Relaxed structures from a DFT study of these cases:
- an O vacancy with added 2 Cl near the interface of amorphous HfO2 on amorphous In2O3
- an O vacancy near the interface of amorphous HfO2 on amorphous In2O3

They can include metastable forms and reference structures, such as a clean host or a free molecule. Learned potentials proposed many of the starting structures, and made any amorphous part.

A periodic cell (Cl2Hf40In52O157, charge +2), relaxed in HSE06:
251
Lattice="11 0 0 0 11 0 0 0 26.2338" pbc="T T T"
O 10.897 9.511 0.033
Hf 5.415 5.604 0.226
Hf 7.707 8.164 0.245
O 5.801 9.526 0.281
O 9.509 7.227 0.367
O 1.051 0.867 0.533
O 10.902 4.581 0.474
In 9.8 0.217 0.635
O 3.735 6.552 0.557
O 7.713 0.864 0.741
In 1.691 5.74 0.78
O 2.663 3.72 0.968
O 2.779 9.762 1.106
In 0.738 2.872 1.293
In 5.693 0.412 1.363
In 4.258 8.363 1.435
O 3.763 1.355 1.572
O 6.371 7.295 1.633
O 8.63 9.395 1.705
O 9.89 1.986 1.849
In 10.684 8.414 1.93
In 7.929 2.883 1.972
O 5.497 4.724 2.018
O 1.482 7.407 2.158
In 2.106 0.219 2.416
O 6.083 2.119 2.578
In 4.169 3.173 2.625
O 1.012 4.929 2.881
O 8.182 4.719 3.081
O 0.181 10.27 3.083
O 1.341 2.04 3.23
O 5.583 10.291 3.233
In 7.399 9.268 3.321
In 6.424 6.013 3.373
O 4.186 7.625 3.444
In 10.1 5.403 3.517
O 10 7.488 3.737
In 2.316 6.579 3.845
In 10.287 1.511 3.866
O 8.246 2.025 4.029
O 3.47 4.591 4.141
O 7.133 7.623 4.436
O 2.666 10.623 4.446
In 6.315 1.052 4.479
O 4.336 2.091 4.583
In 1.551 3.703 4.572
O 10.409 3.526 4.692
In 4.19 9.136 4.893
O 7.784 10.489 4.95
In 0.785 9.706 5.04
In 8.209 3.708 5.302
O 6.334 5.107 5.349
O 2.198 8.154 5.394
O 10.643 0.541 5.644
O 9.185 5.549 5.636
O 1.294 5.663 5.585
In 8.909 7.572 5.581
In 4.741 3.807 5.755
In 3.158 0.997 5.997
O 6.66 2.494 6.118
O 5.037 10.775 6.199
O 1.779 2.638 6.347
O 10.312 8.965 6.434
In 8.927 10.645 6.605
O 4.606 7.982 6.682
In 10.733 4.967 6.905
In 2.599 6.785 7.027
In 6.018 6.393 7.081
O 7.568 7.925 7.142
O 4.157 5.269 7.235
In 0.282 1.656 7.432
O 4.162 2.403 7.403
O 9.672 3.153 7.409
O 1.829 10.952 7.393
In 5.963 1.41 7.716
In 5.755 9.383 7.85
O 1.539 5.089 8.128
O 7.363 10.827 8.062
O 10.07 0.162 8.327
O 10.034 6.449 8.273
In 0.218 9.307 8.422
In 2.985 3.712 8.508
O 7.249 5.236 8.544
O 1.663 7.775 8.672
O 4.686 0.066 9.029
In 8.23 7.207 9.059
O 6.026 7.781 9.147
In 2.648 0.413 9.293
O 1.548 2.2 9.292
In 8.694 3.443 9.282
O 6.655 2.441 9.431
In 0.512 5.951 9.683
O 9.534 8.884 9.695
O 10.433 4.246 10.008
In 8.627 10.802 9.994
In 6.072 4.553 10.12
O 4.115 4.076 10.175
O 1.313 10.098 10.161
O 9.316 1.757 10.615
In 5.7 0.998 10.714
In 2.135 8.346 10.768
O 6.67 10.127 10.865
O 3.769 7.271 11.011
In 0.402 2.805 11.076
O 7.854 4.247 11.213
O 7.927 7.285 11.203
In 5.799 7.999 11.215
O 0.453 7.182 11.332
O 3.629 1.218 11.372
O 1.712 4.727 11.507
O 5.78 5.863 11.759
In 9.665 8.238 11.843
In 3.718 5.328 11.941
O 8.966 10.279 12.131
Cl 3.505 10.682 12.122
In 8.348 2.632 12.399
O 6.657 1.38 12.463
O 1.007 1.55 12.688
O 10.299 3.618 12.848
In 7.678 5.771 12.787
In 0.276 5.447 12.881
O 4.506 3.649 13.091
In 7.058 10.429 13.112
O 5.8 8.771 13.242
In 10.583 10.99 13.221
O 9.538 6.614 13.348
In 2.962 2.394 13.365
Cl 2.697 8.576 13.39
O 10.83 8.978 13.455
O 9.279 1.54 13.958
O 7.33 3.72 14.124
O 1.626 3.83 14.243
O 4.026 5.959 14.193
O 6.599 6.321 14.532
Hf 0.096 2.581 14.647
O 3.555 1.034 14.741
O 0.842 6.293 14.673
Hf 5.443 4.37 14.794
Hf 4.837 7.868 14.869
O 7.024 0.262 15.104
O 0.481 0.492 15.074
Hf 10.482 7.806 15.084
In 2.233 10.425 15.189
O 8.576 8.63 15.289
Hf 7.979 2.222 15.557
Hf 2.47 5.464 15.552
O 9.693 3.577 15.66
O 1.148 8.7 15.811
O 4.091 9.723 15.785
O 3.654 3.834 15.915
O 5.958 2.573 16.097
Hf 5.026 0.595 16.175
O 9.462 6.346 16.342
O 3.35 7.164 16.332
O 6.056 8.257 16.303
O 9.196 0.912 16.544
Hf 7.427 6.907 16.457
O 0.944 2.366 16.588
O 5.902 5.334 16.626
Hf 8.217 10.108 16.645
O 10.224 9.719 17.24
Hf 9.443 4.613 17.367
O 1.784 5.003 17.386
Hf 0.105 0.66 17.46
O 8.025 3.157 17.47
Hf 2.244 8.375 17.482
O 6.321 10.689 17.468
O 3.8 1.142 17.637
Hf 2.616 3.05 17.641
O 1.807 10.412 17.637
O 8.029 8.348 17.907
Hf 6.292 4.006 17.994
O 0.643 7.42 18.204
O 7.743 5.593 18.258
O 4.449 3.456 18.527
O 10.678 4.357 18.835
O 1.552 1.567 18.942
Hf 9.978 8.58 18.939
O 8.422 10.445 18.881
O 10.136 1.493 19.07
O 3.179 8.99 19.238
Hf 6.579 9.645 19.156
Hf 3.009 0.096 19.365
Hf 1.234 5.75 19.431
O 5.877 7.806 19.474
O 2.181 3.812 19.628
O 3.15 6.274 19.565
O 5.006 10.689 19.917
O 9.104 7.122 19.997
O 6.182 4.454 20.072
Hf 0.307 2.841 20.154
Hf 7.188 6.373 20.266
O 10.538 9.884 20.315
Hf 8.953 0.584 20.475
Hf 4.148 3.614 20.513
O 7.238 1.773 20.644
Hf 4.053 7.611 20.584
O 0.535 7.397 20.69
O 3.721 1.653 20.78
O 7.192 10.196 21.095
O 0.345 4.857 21.193
O 1.992 10.68 21.214
O 9.648 2.428 21.362
O 8.459 5.095 21.355
Hf 5.668 0.734 21.565
O 5.494 6.587 21.593
Hf 0.897 9.049 21.8
Hf 7.471 3.461 21.873
O 3.248 4.676 21.945
Hf 9.937 6.492 21.894
O 1.139 2.408 22.007
O 7.821 7.558 22.04
O 2.817 7.987 22.124
O 5.406 2.827 22.152
O 9.335 0.077 22.41
O 10.038 8.478 22.689
O 4.292 10.878 22.733
Hf 2.528 1.02 22.805
Hf 8.061 9.518 22.913
Hf 1.37 4.399 23.02
O 6.502 4.738 23.247
O 0.66 6.392 23.231
Hf 10.278 1.718 23.298
Hf 6.549 6.759 23.442
O 6.799 0.286 23.52
O 8.277 2.74 23.525
Hf 4.466 4.373 23.604
O 6.185 8.79 23.69
O 0.866 0.503 23.801
O 3.031 2.793 23.794
O 1.167 8.949 23.89
O 10.831 3.575 24.037
O 9.217 6.242 23.96
Hf 2.63 7.254 24.113
O 4.652 6.38 24.164
O 2.569 5.186 24.439
Hf 5.04 10.274 24.561
Hf 10.467 7.835 24.749
O 8.589 8.994 24.834
O 3.171 0.44 24.857
O 9.388 1.06 25.021
O 3.513 8.913 24.953
Hf 7.46 1.72 25.091
In 9.422 4.634 25.268
O 4.965 3.891 25.522
O 6.935 6.543 25.483
Hf 1.782 10.136 25.532
O 5.496 1.14 25.557
O 1.226 7.242 25.648
In 3.558 2.271 25.851
O 7.899 3.517 26.152

A periodic cell (Cl2Hf40In52O157, charge +1, net moment 1 μB), relaxed in HSE06:
251
Lattice="11 0 0 0 11 0 0 0 26.2338" pbc="T T T"
O 10.9 9.513 0.038
Hf 5.42 5.61 0.243
Hf 7.706 8.168 0.247
O 5.805 9.525 0.282
O 9.511 7.231 0.369
O 1.054 0.874 0.543
O 10.915 4.576 0.454
In 9.81 0.223 0.647
O 3.74 6.557 0.572
O 7.72 0.86 0.752
In 1.695 5.737 0.778
O 2.667 3.72 0.984
O 2.777 9.763 1.116
In 0.736 2.884 1.319
In 5.698 0.415 1.373
In 4.264 8.371 1.45
O 3.765 1.353 1.585
O 6.374 7.293 1.642
O 8.63 9.392 1.71
O 9.888 1.989 1.866
In 10.681 8.409 1.936
In 7.929 2.891 1.993
O 5.506 4.723 2.033
O 1.474 7.392 2.163
In 2.105 0.221 2.432
O 6.085 2.115 2.594
In 4.172 3.174 2.641
O 1 4.907 2.876
O 8.203 4.736 3.057
O 0.179 10.265 3.079
O 1.336 2.038 3.243
O 5.582 10.288 3.224
In 7.397 9.268 3.326
In 6.461 5.998 3.385
In 10.106 5.405 3.546
O 4.17 7.649 3.454
O 10.01 7.496 3.755
In 10.279 1.519 3.886
In 2.316 6.58 3.855
O 8.24 2.047 4.054
O 3.466 4.606 4.141
O 7.143 7.623 4.439
In 6.301 1.05 4.506
O 2.646 10.639 4.472
O 4.322 2.107 4.596
In 1.555 3.704 4.585
O 10.414 3.524 4.711
In 4.178 9.153 4.905
O 7.8 10.501 4.936
In 0.769 9.703 5.04
In 8.23 3.689 5.379
O 6.349 5.108 5.367
O 2.188 8.16 5.401
O 9.188 5.551 5.639
O 1.284 5.669 5.58
In 8.912 7.575 5.6
O 10.644 0.54 5.654
In 4.741 3.825 5.763
In 3.159 0.998 6.046
O 6.656 2.487 6.142
O 5.038 10.79 6.158
O 1.773 2.645 6.36
O 10.312 8.972 6.448
In 8.916 10.641 6.614
O 4.595 8.013 6.697
In 10.733 4.981 6.923
In 2.591 6.81 7.046
In 6.003 6.416 7.103
O 7.566 7.926 7.147
O 4.145 5.3 7.219
O 4.167 2.445 7.404
O 9.636 3.171 7.398
In 0.278 1.656 7.451
O 1.843 10.982 7.474
In 5.959 1.442 7.764
In 5.715 9.419 7.883
O 1.532 5.114 8.126
O 7.349 10.835 8.051
O 10.046 0.174 8.331
O 10.033 6.469 8.275
In 0.225 9.339 8.449
In 2.953 3.711 8.508
O 7.247 5.242 8.561
O 1.666 7.8 8.696
O 4.68 0.088 8.968
In 8.224 7.221 9.067
O 6.015 7.786 9.145
O 1.469 2.236 9.259
In 8.677 3.464 9.291
In 2.631 0.456 9.427
O 6.644 2.455 9.478
In 0.522 5.985 9.692
O 9.516 8.895 9.694
O 10.409 4.288 10.011
In 8.595 10.815 9.995
O 4.09 4.187 10.135
In 6.067 4.557 10.143
O 1.246 10.113 10.207
O 9.308 1.772 10.612
In 5.605 0.985 10.755
In 2.148 8.395 10.821
O 6.673 10.131 10.846
O 3.751 7.252 11.003
O 3.591 1.738 11.062
In 0.377 2.821 11.062
O 7.849 4.265 11.243
O 7.909 7.297 11.214
In 5.763 8.011 11.215
O 0.447 7.205 11.348
O 1.692 4.749 11.49
O 5.767 5.873 11.779
In 9.654 8.247 11.837
Cl 3.74 10.489 11.868
In 3.706 5.314 11.956
O 8.943 10.273 12.132
In 8.34 2.632 12.4
O 6.657 1.376 12.461
O 0.995 1.509 12.635
In 7.656 5.788 12.801
O 10.312 3.612 12.85
In 0.263 5.451 12.868
O 4.526 3.61 13.092
In 7.028 10.428 13.102
In 3.015 2.261 13.187
In 10.558 10.992 13.197
O 5.796 8.748 13.279
O 9.526 6.617 13.356
Cl 2.641 8.336 13.464
O 10.807 8.978 13.474
O 9.288 1.538 13.947
O 7.339 3.701 14.147
O 1.701 3.74 14.191
O 4.037 5.868 14.194
O 3.623 0.886 14.585
Hf 0.144 2.559 14.631
O 6.592 6.326 14.557
O 0.797 6.201 14.716
Hf 5.432 4.283 14.807
Hf 4.858 7.744 14.859
In 2.226 10.32 14.933
O 0.53 0.471 15.035
O 7.038 0.23 15.107
Hf 10.474 7.765 15.086
O 8.577 8.579 15.378
Hf 7.99 2.191 15.547
Hf 2.464 5.384 15.541
O 9.727 3.55 15.661
O 1.099 8.717 15.827
O 3.664 3.771 15.941
O 3.901 9.638 15.962
O 5.952 2.508 16.093
Hf 4.973 0.542 16.162
O 3.355 7.07 16.299
O 5.994 8.189 16.347
O 9.477 6.33 16.388
O 9.231 0.894 16.512
Hf 7.437 6.918 16.509
O 0.967 2.341 16.583
O 5.919 5.287 16.628
Hf 8.222 10.12 16.689
O 10.198 9.734 17.343
Hf 9.456 4.576 17.36
O 1.806 4.96 17.394
Hf 2.378 8.456 17.385
O 6.238 10.595 17.414
Hf 0.129 0.645 17.476
O 8.026 3.129 17.462
O 3.762 1.117 17.605
Hf 2.628 3.012 17.657
O 1.745 10.389 17.792
Hf 6.3 3.978 18.006
O 8.046 8.364 17.983
O 0.783 7.415 18.175
O 7.747 5.572 18.271
O 4.469 3.399 18.55
O 10.696 4.355 18.832
O 8.272 10.639 18.825
Hf 10.12 8.473 18.949
O 1.563 1.579 18.965
O 10.155 1.491 19.075
O 3.255 8.953 19.227
Hf 6.553 9.655 19.156
Hf 2.991 0.079 19.388
Hf 1.289 5.739 19.393
O 5.892 7.795 19.507
O 2.192 3.802 19.643
O 3.221 6.177 19.629
O 5.003 10.736 19.911
O 9.144 7.062 19.992
O 6.187 4.456 20.082
Hf 0.311 2.847 20.162
Hf 7.207 6.368 20.259
O 10.474 9.851 20.314
Hf 8.941 0.587 20.453
Hf 4.146 3.633 20.525
O 0.538 7.426 20.641
Hf 4.068 7.582 20.597
O 7.231 1.787 20.676
O 3.705 1.665 20.819
O 7.18 10.192 21.101
O 0.361 4.872 21.189
O 1.973 10.671 21.215
O 9.647 2.429 21.361
O 8.457 5.093 21.387
Hf 5.662 0.746 21.571
O 5.509 6.563 21.615
Hf 0.891 9.047 21.811
Hf 7.465 3.464 21.897
Hf 9.951 6.479 21.889
O 1.137 2.411 22.018
O 3.245 4.673 21.977
O 7.831 7.561 22.032
O 2.811 7.986 22.124
O 5.4 2.841 22.172
O 9.333 0.077 22.408
O 10.043 8.47 22.692
O 4.288 10.872 22.738
Hf 2.535 1.03 22.813
Hf 8.065 9.519 22.903
Hf 1.373 4.403 23.024
O 0.676 6.406 23.216
Hf 10.277 1.714 23.293
O 6.509 4.731 23.289
Hf 6.559 6.757 23.441
O 6.797 0.285 23.532
O 8.283 2.733 23.538
Hf 4.469 4.375 23.624
O 6.187 8.787 23.692
O 0.87 0.504 23.803
O 3.028 2.793 23.816
O 1.168 8.953 23.895
O 10.824 3.58 24.026
O 9.227 6.239 23.963
Hf 2.633 7.255 24.116
O 4.655 6.383 24.172
O 2.562 5.19 24.458
Hf 5.045 10.274 24.565
Hf 10.466 7.838 24.752
O 8.589 8.991 24.831
O 3.176 0.441 24.866
O 9.396 1.057 25.028
O 3.513 8.915 24.958
Hf 7.467 1.712 25.103
In 9.419 4.625 25.267
O 4.958 3.895 25.545
O 6.938 6.545 25.49
Hf 1.785 10.139 25.539
O 5.499 1.141 25.568
O 1.226 7.243 25.649
In 3.555 2.269 25.869
O 7.902 3.51 26.163

A periodic cell (Cl2Hf40In52O157, charge +1, net moment 1 μB), relaxed in HSE06:
251
Lattice="11 0 0 0 11 0 0 0 26.2338" pbc="T T T"
O 10.904 9.488 0.024
Hf 5.418 5.599 0.254
Hf 7.707 8.144 0.26
O 5.816 9.5 0.255
O 10.941 4.553 0.437
O 9.52 7.205 0.36
O 1.057 0.853 0.523
O 3.739 6.556 0.549
In 9.816 0.201 0.645
O 7.731 0.821 0.725
In 1.7 5.732 0.824
O 2.679 3.707 0.963
O 2.794 9.765 1.095
In 0.747 2.86 1.304
In 5.711 0.397 1.358
In 4.262 8.358 1.473
O 3.778 1.343 1.566
O 6.36 7.269 1.632
O 8.636 9.357 1.715
O 9.884 1.968 1.857
In 10.695 8.396 1.947
In 7.939 2.904 2.001
O 5.512 4.707 2.032
O 1.51 7.412 2.174
In 2.115 0.21 2.43
O 6.101 2.097 2.572
In 4.178 3.159 2.646
O 8.247 4.797 2.914
O 1.016 4.926 2.873
O 0.189 10.255 3.063
O 1.344 2.035 3.216
O 5.588 10.277 3.201
In 7.402 9.27 3.343
In 6.513 5.967 3.383
O 4.165 7.663 3.47
In 10.112 5.39 3.561
O 10.068 7.491 3.78
In 10.275 1.525 3.884
In 2.318 6.586 3.889
O 8.235 2.103 4.069
O 3.47 4.605 4.13
O 7.193 7.602 4.427
In 6.299 1.065 4.511
O 2.636 10.64 4.477
O 4.33 2.118 4.599
In 1.562 3.703 4.58
O 10.425 3.517 4.678
In 4.172 9.161 4.927
O 7.814 10.532 4.917
In 0.764 9.692 5.036
O 6.401 5.076 5.358
O 2.194 8.158 5.437
In 8.275 3.651 5.503
O 10.633 0.533 5.643
O 1.301 5.655 5.604
In 8.951 7.559 5.614
O 9.225 5.535 5.652
In 4.739 3.838 5.776
In 3.155 1 6.062
O 5.038 10.817 6.133
O 6.646 2.473 6.17
O 1.752 2.606 6.32
O 10.325 8.98 6.459
In 8.911 10.626 6.618
O 4.627 8.038 6.703
In 10.77 5.01 6.982
In 6.034 6.419 7.094
In 2.62 6.801 7.09
O 7.595 7.925 7.146
O 4.189 5.339 7.167
In 0.272 1.658 7.445
O 4.136 2.468 7.436
O 9.611 3.195 7.371
O 1.841 10.997 7.522
In 5.929 1.435 7.777
In 5.719 9.414 7.909
O 7.349 10.838 8.047
O 1.575 5.12 8.173
O 10.039 0.188 8.327
O 10.097 6.537 8.282
In 0.258 9.371 8.472
O 7.295 5.254 8.568
In 2.958 3.669 8.658
O 1.707 7.833 8.747
O 4.679 0.031 8.941
In 8.267 7.241 9.073
O 6.04 7.77 9.155
O 1.374 2.274 9.255
In 8.641 3.489 9.283
In 2.638 0.521 9.475
O 6.616 2.496 9.472
In 0.559 6.022 9.748
O 9.542 8.921 9.71
O 10.373 4.346 9.957
O 4.08 4.622 10.028
In 8.606 10.835 9.986
In 6.068 4.614 10.154
O 1.25 10.18 10.262
O 9.293 1.81 10.615
In 5.547 0.991 10.728
O 3.639 1.933 10.748
O 6.689 10.155 10.835
In 2.153 8.468 10.864
In 0.323 2.902 11.057
O 7.937 7.314 11.214
O 3.756 7.366 11.158
In 5.791 8.021 11.218
O 7.833 4.283 11.264
O 0.452 7.273 11.402
O 1.64 4.822 11.509
O 5.774 5.904 11.827
In 9.656 8.272 11.89
In 3.676 5.395 11.968
Cl 3.837 10.435 11.996
O 8.977 10.318 12.121
O 6.615 1.393 12.447
In 8.31 2.639 12.403
O 1.039 1.596 12.653
In 3.187 2.086 12.804
O 10.289 3.654 12.844
In 7.66 5.818 12.806
In 0.262 5.51 12.994
In 7.024 10.438 13.046
O 4.422 3.682 13.091
In 10.589 0.032 13.204
O 5.888 8.708 13.284
O 9.497 6.646 13.408
Cl 2.469 8.373 13.562
O 10.698 9.037 13.625
O 9.329 1.566 13.95
O 7.308 3.667 14.171
O 1.548 4.016 14.269
O 3.989 5.956 14.251
O 3.63 1.128 14.573
Hf 0.205 2.621 14.587
O 6.545 6.261 14.574
Hf 5.378 4.325 14.794
O 0.723 6.414 14.843
Hf 4.814 7.854 14.837
In 2.376 10.451 14.905
O 0.607 0.472 15.047
O 7.064 0.264 15.066
Hf 10.338 7.882 15.239
O 8.343 8.523 15.274
Hf 8.03 2.205 15.543
Hf 2.396 5.484 15.557
O 4.183 9.779 15.589
O 9.746 3.542 15.665
O 1.223 8.789 15.94
O 3.629 3.861 15.975
Hf 5.017 0.621 16.098
O 5.971 2.541 16.128
O 3.221 7.248 16.334
O 9.38 6.341 16.394
O 5.849 8.093 16.44
O 9.254 0.813 16.513
Hf 7.316 6.842 16.474
O 0.966 2.331 16.586
Hf 8.157 10.078 16.56
O 5.856 5.242 16.663
O 10.193 9.432 16.936
Hf 9.448 4.587 17.35
Hf 0.169 0.639 17.395
O 1.713 4.979 17.387
O 6.303 10.659 17.399
O 3.701 1.031 17.523
O 8.059 3.105 17.464
Hf 2.62 3.081 17.622
Hf 2.293 8.26 17.753
O 7.944 8.324 17.897
O 1.629 10.248 17.929
Hf 6.296 3.908 17.991
O 0.548 7.383 18.219
O 7.712 5.529 18.273
O 4.469 3.283 18.558
O 8.479 10.398 18.785
O 1.61 1.611 18.931
O 10.651 4.312 18.85
Hf 9.881 8.556 18.857
O 10.204 1.415 19.038
Hf 6.571 9.646 19.112
O 2.995 6.553 19.31
O 3.385 9.06 19.297
Hf 3.03 0.123 19.381
Hf 1.159 5.725 19.439
O 5.893 7.824 19.538
O 2.221 3.876 19.631
O 5.084 10.832 19.851
O 9.134 7.079 19.96
Hf 0.335 2.805 20.145
O 6.162 4.409 20.069
Hf 7.196 6.332 20.244
O 10.474 9.797 20.296
Hf 8.996 0.527 20.442
Hf 4.168 3.543 20.533
O 7.281 1.743 20.633
Hf 4.059 7.565 20.601
O 3.672 1.623 20.849
O 0.572 7.338 20.75
O 7.238 10.165 21.043
O 0.332 4.816 21.203
O 1.961 10.652 21.203
O 9.684 2.365 21.326
O 8.464 5.063 21.337
Hf 5.718 0.705 21.577
O 5.497 6.52 21.574
Hf 0.873 9.027 21.8
Hf 7.485 3.427 21.863
O 3.282 4.702 21.901
Hf 9.936 6.463 21.905
O 1.16 2.389 21.999
O 7.834 7.518 22.017
O 5.433 2.778 22.147
O 2.828 7.961 22.121
O 9.36 0.038 22.39
O 10.034 8.446 22.696
O 4.309 10.83 22.706
Hf 2.554 0.993 22.794
Hf 8.073 9.483 22.897
Hf 1.377 4.37 23.016
O 6.513 4.705 23.238
Hf 10.293 1.682 23.285
O 0.638 6.347 23.259
Hf 6.575 6.725 23.443
O 6.82 0.245 23.494
O 8.294 2.691 23.497
Hf 4.474 4.374 23.604
O 6.184 8.76 23.641
O 0.882 0.477 23.792
O 3.047 2.785 23.769
O 1.167 8.919 23.887
O 10.834 3.548 24.016
O 9.19 6.211 23.954
O 4.667 6.375 24.145
Hf 2.636 7.238 24.125
O 2.593 5.169 24.41
Hf 5.053 10.241 24.552
O 3.191 0.431 24.84
Hf 10.471 7.806 24.762
O 8.575 8.953 24.822
O 3.515 8.905 24.938
O 9.41 1.026 25.009
Hf 7.484 1.694 25.096
In 9.438 4.612 25.272
O 5.517 1.118 25.537
O 4.974 3.89 25.517
O 6.935 6.524 25.484
Hf 1.787 10.133 25.53
O 1.237 7.212 25.655
In 3.578 2.261 25.851
O 7.923 3.474 26.137

A periodic cell (Cl2Hf40In52O157), relaxed in HSE06:
251
Lattice="11 0 0 0 11 0 0 0 26.2338" pbc="T T T"
O 10.892 9.521 0.035
Hf 5.415 5.622 0.254
Hf 7.698 8.176 0.251
O 5.8 9.532 0.275
O 10.924 4.575 0.427
O 9.506 7.241 0.366
O 1.045 0.886 0.544
O 3.736 6.57 0.576
In 9.81 0.234 0.656
O 7.719 0.856 0.747
In 1.692 5.743 0.781
O 2.666 3.726 0.988
O 2.77 9.775 1.116
In 0.727 2.899 1.333
In 5.697 0.423 1.375
In 4.261 8.385 1.465
O 3.76 1.361 1.591
O 6.359 7.301 1.641
O 8.62 9.389 1.716
O 9.871 1.998 1.879
In 10.674 8.411 1.941
In 7.921 2.922 2.004
O 5.51 4.728 2.038
O 1.469 7.393 2.163
In 2.096 0.231 2.442
O 6.086 2.119 2.594
In 4.171 3.184 2.65
O 8.234 4.806 2.94
O 0.986 4.901 2.862
O 0.174 10.265 3.065
O 1.319 2.046 3.241
O 5.569 10.296 3.212
In 7.385 9.288 3.337
In 6.504 5.993 3.382
O 4.149 7.686 3.464
In 10.105 5.412 3.562
O 10.038 7.512 3.778
In 10.256 1.553 3.905
In 2.31 6.596 3.864
O 8.221 2.123 4.079
O 3.455 4.632 4.129
O 7.163 7.63 4.436
In 6.277 1.077 4.527
O 2.615 10.666 4.494
O 4.306 2.14 4.604
In 1.558 3.711 4.583
O 10.418 3.542 4.725
In 4.156 9.184 4.919
O 7.807 10.553 4.908
In 0.744 9.708 5.033
O 6.372 5.106 5.361
O 2.174 8.174 5.41
In 8.241 3.68 5.493
O 9.186 5.558 5.632
O 1.275 5.679 5.572
In 8.925 7.583 5.618
O 10.623 0.548 5.653
In 4.726 3.861 5.772
In 3.15 1.01 6.094
O 5.02 10.826 6.125
O 6.633 2.494 6.174
O 1.745 2.628 6.339
O 10.304 8.997 6.457
In 8.889 10.646 6.62
O 4.593 8.073 6.712
In 10.74 4.997 6.925
In 6 6.462 7.092
In 2.591 6.827 7.058
O 7.567 7.95 7.144
O 4.157 5.368 7.169
O 4.143 2.508 7.411
O 9.592 3.2 7.381
In 0.269 1.661 7.459
O 1.831 0.006 7.553
In 5.936 1.494 7.814
In 5.67 9.475 7.927
O 7.326 10.866 8.032
O 1.542 5.117 8.121
O 10.012 0.209 8.331
O 10.034 6.497 8.253
In 0.243 9.405 8.463
In 2.932 3.692 8.602
O 7.262 5.289 8.553
O 1.655 7.825 8.698
O 4.662 0.14 8.929
In 8.224 7.264 9.067
O 1.396 2.27 9.25
O 6.009 7.831 9.163
In 8.654 3.494 9.297
O 6.626 2.521 9.508
In 2.614 0.505 9.567
In 0.52 6.009 9.676
O 9.511 8.928 9.683
O 10.384 4.326 9.995
O 4.11 4.438 10.048
In 8.563 10.851 9.993
In 6.085 4.638 10.151
O 1.199 10.128 10.262
O 9.288 1.808 10.615
In 5.493 1.06 10.802
In 2.141 8.399 10.825
O 6.675 10.23 10.826
O 3.542 1.824 10.98
O 3.704 7.199 11.011
In 0.348 2.851 11.058
O 7.899 7.338 11.212
In 5.698 8.037 11.227
O 7.852 4.31 11.263
O 0.432 7.207 11.349
O 1.669 4.739 11.468
Cl 3.888 10.158 11.682
O 5.768 5.916 11.822
In 9.653 8.274 11.823
In 3.694 5.301 11.951
O 8.937 10.287 12.132
In 8.317 2.655 12.401
O 6.622 1.414 12.487
O 0.968 1.507 12.617
In 7.652 5.84 12.804
O 10.306 3.63 12.852
In 0.259 5.466 12.856
In 3.051 2.198 13.018
O 4.528 3.614 13.083
In 7.012 10.455 13.07
In 10.548 0.004 13.188
O 5.846 8.736 13.316
O 9.526 6.641 13.36
Cl 2.635 8.271 13.508
O 10.806 8.99 13.475
O 9.287 1.553 13.937
O 1.731 3.73 14.161
O 7.342 3.706 14.164
O 4.051 5.848 14.212
O 3.654 0.838 14.477
Hf 0.178 2.566 14.604
O 6.606 6.337 14.583
O 0.781 6.184 14.725
Hf 5.424 4.257 14.803
Hf 4.877 7.715 14.856
In 2.228 10.304 14.866
O 0.547 0.474 15.025
O 7.045 0.231 15.1
Hf 10.467 7.764 15.078
O 8.574 8.573 15.404
Hf 7.996 2.189 15.532
Hf 2.463 5.37 15.528
O 9.749 3.546 15.657
O 1.08 8.732 15.831
O 3.664 3.761 15.952
O 3.863 9.647 15.983
Hf 4.957 0.536 16.126
O 5.948 2.496 16.086
O 3.347 7.059 16.299
O 9.478 6.333 16.4
O 5.965 8.166 16.383
O 9.238 0.894 16.5
Hf 7.433 6.921 16.524
O 0.976 2.344 16.576
O 5.913 5.274 16.63
Hf 8.216 10.132 16.687
Hf 9.463 4.57 17.345
O 1.805 4.958 17.39
Hf 2.389 8.472 17.36
O 10.184 9.747 17.363
O 6.21 10.586 17.387
Hf 0.132 0.65 17.463
O 8.028 3.131 17.45
O 3.741 1.111 17.57
Hf 2.631 3.012 17.649
O 1.719 10.382 17.831
Hf 6.3 3.971 18.002
O 8.043 8.38 18.004
O 0.795 7.415 18.172
O 7.744 5.571 18.273
O 4.475 3.375 18.556
O 10.696 4.355 18.828
O 8.228 10.693 18.808
Hf 10.132 8.464 18.945
O 1.566 1.588 18.964
O 10.158 1.49 19.069
Hf 6.536 9.667 19.139
O 3.269 8.952 19.218
Hf 2.982 0.083 19.381
Hf 1.292 5.741 19.378
O 5.891 7.803 19.517
O 2.192 3.807 19.642
O 3.226 6.168 19.638
O 4.997 10.759 19.9
O 9.15 7.054 19.989
O 6.183 4.462 20.081
Hf 0.311 2.851 20.154
Hf 7.206 6.372 20.252
O 10.444 9.849 20.315
Hf 8.935 0.592 20.442
Hf 4.141 3.642 20.524
O 0.538 7.438 20.636
Hf 4.064 7.585 20.595
O 7.224 1.796 20.681
O 3.696 1.673 20.828
O 7.17 10.196 21.094
O 0.358 4.881 21.184
O 1.963 10.675 21.208
O 9.647 2.43 21.352
O 8.451 5.099 21.393
Hf 5.656 0.753 21.567
O 5.505 6.563 21.615
Hf 0.882 9.055 21.811
Hf 7.454 3.472 21.899
Hf 9.948 6.483 21.886
O 1.135 2.419 22.015
O 3.239 4.678 21.981
O 7.827 7.567 22.028
O 2.807 7.995 22.122
O 5.392 2.848 22.175
O 9.322 0.084 22.405
O 10.036 8.475 22.692
O 4.282 10.878 22.735
Hf 2.533 1.04 22.809
Hf 8.056 9.525 22.896
Hf 1.367 4.411 23.02
O 0.673 6.414 23.211
Hf 10.271 1.719 23.287
O 6.503 4.736 23.297
Hf 6.553 6.764 23.438
O 6.79 0.287 23.531
O 8.276 2.731 23.532
Hf 4.462 4.383 23.629
O 6.175 8.792 23.683
O 0.866 0.51 23.796
O 3.021 2.799 23.82
O 1.161 8.961 23.895
O 10.81 3.589 24.011
O 9.223 6.246 23.962
Hf 2.625 7.263 24.115
O 4.646 6.394 24.167
O 2.554 5.197 24.457
Hf 5.039 10.28 24.565
Hf 10.457 7.847 24.754
O 8.575 8.994 24.827
O 3.171 0.45 24.866
O 9.399 1.064 25.028
O 3.504 8.924 24.955
Hf 7.467 1.713 25.106
In 9.412 4.63 25.265
O 6.929 6.553 25.49
Hf 1.778 10.148 25.542
O 5.494 1.149 25.569
O 4.949 3.909 25.55
O 1.219 7.249 25.648
In 3.549 2.277 25.875
O 7.898 3.508 26.155
